Relaxed surfaces of NaNbO2 (P63/mmc)

Miller indices refer to the conventional cell with roughly a = 3.0 Å, c = 11.6 Å. A slab's termination, or an adsorbate's site, needn't be the most stable one. Unless it was free, the lattice is the bulk crystal's, which may come from another functional.

A (0001) slab (4 Na, 4 Nb and 8 O atoms), relaxed in r2SCAN:
16
Lattice="2.957 0 0 0 5.1217 0 0 0 26.3266" pbc="T T F"
Na 0 5.104 7.559
O 1.479 0.833 9.004
O 0 3.434 9.048
Nb 0 1.714 10.27
Nb 1.479 4.258 10.303
O 1.479 0.861 11.579
O 0 3.407 11.598
Na 0 0.008 13.159
Na 1.479 2.553 13.168
O 0 1.7 14.748
O 1.479 4.275 14.729
Nb 0 3.424 16.023
Nb 1.479 0.847 16.057
O 0 1.728 17.322
O 1.479 4.249 17.279
Na 1.479 2.579 18.767

A (0001) slab (2 Na, 2 Nb and 4 O atoms), relaxed in r2SCAN with the first 4 atoms held:
8
Lattice="2.957 0 0 -1.4785 2.5608 0 0 0 24.7531" pbc="T T F"
O 0 1.707 10.016
Na 0 0 11.59
O 1.479 0.854 13.163
Nb 0 1.707 14.466
O 0 1.707 7.559
Nb 1.479 0.854 8.693
O 1.479 0.854 15.78
Na 0 0 17.341

A (10-10) slab (8 Na, 8 Nb and 16 O atoms), relaxed in r2SCAN:
32
Lattice="2.957 0 0 0 11.5066 0 0 0 25.917" pbc="T T F"
Nb 1.479 8.63 7.57
O 0 7.315 8.291
O 0 9.945 8.291
Na 1.479 0.11 9.006
Na 1.479 5.643 9.006
O 0 1.587 10.022
O 0 4.167 10.022
Nb 0 8.63 10.02
Nb 1.479 2.877 10.777
O 1.479 7.34 10.853
O 1.479 9.92 10.853
Na 0 0.002 11.659
Na 0 5.751 11.659
O 1.479 1.597 12.499
O 1.479 4.156 12.499
Nb 1.479 8.63 12.57
Nb 0 2.877 13.347
O 0 7.35 13.418
O 0 9.91 13.418
Na 1.479 5.755 14.258
Na 1.479 11.505 14.258
O 0 1.586 15.064
O 0 4.167 15.064
Nb 0 8.63 15.14
Nb 1.479 2.877 15.897
O 1.479 7.34 15.895
O 1.479 9.92 15.895
Na 0 5.864 16.911
Na 0 11.396 16.911
O 1.479 1.561 17.626
O 1.479 4.192 17.626
Nb 0 2.877 18.347
